Relaxed crystal structures

Ra2CoF6 (I4/mmm), relaxed in r2SCAN+U:
{"group": "I4/mmm", "cell": {"a": 4.186, "c": 16.465}, "sites": [["Ra", "4e", 0, 0, 0.3516], ["Co", "2a", 0, 0, 0], ["F", "4c", 0, 0.5, 0], ["F", "4d", 0, 0.5, 0.25], ["F", "4e", 0, 0, 0.119]]}

FrCo2F7 (P4/mmm), relaxed in r2SCAN+U:
{"group": "P4/mmm", "cell": {"a": 3.902, "c": 10.22}, "sites": [["Fr", "1d", 0.5, 0.5, 0.5], ["Co", "2g", 0, 0, 0.1837], ["F", "1a", 0, 0, 0], ["F", "4i", 0, 0.5, 0.1861], ["F", "2g", 0, 0, 0.3623]]}
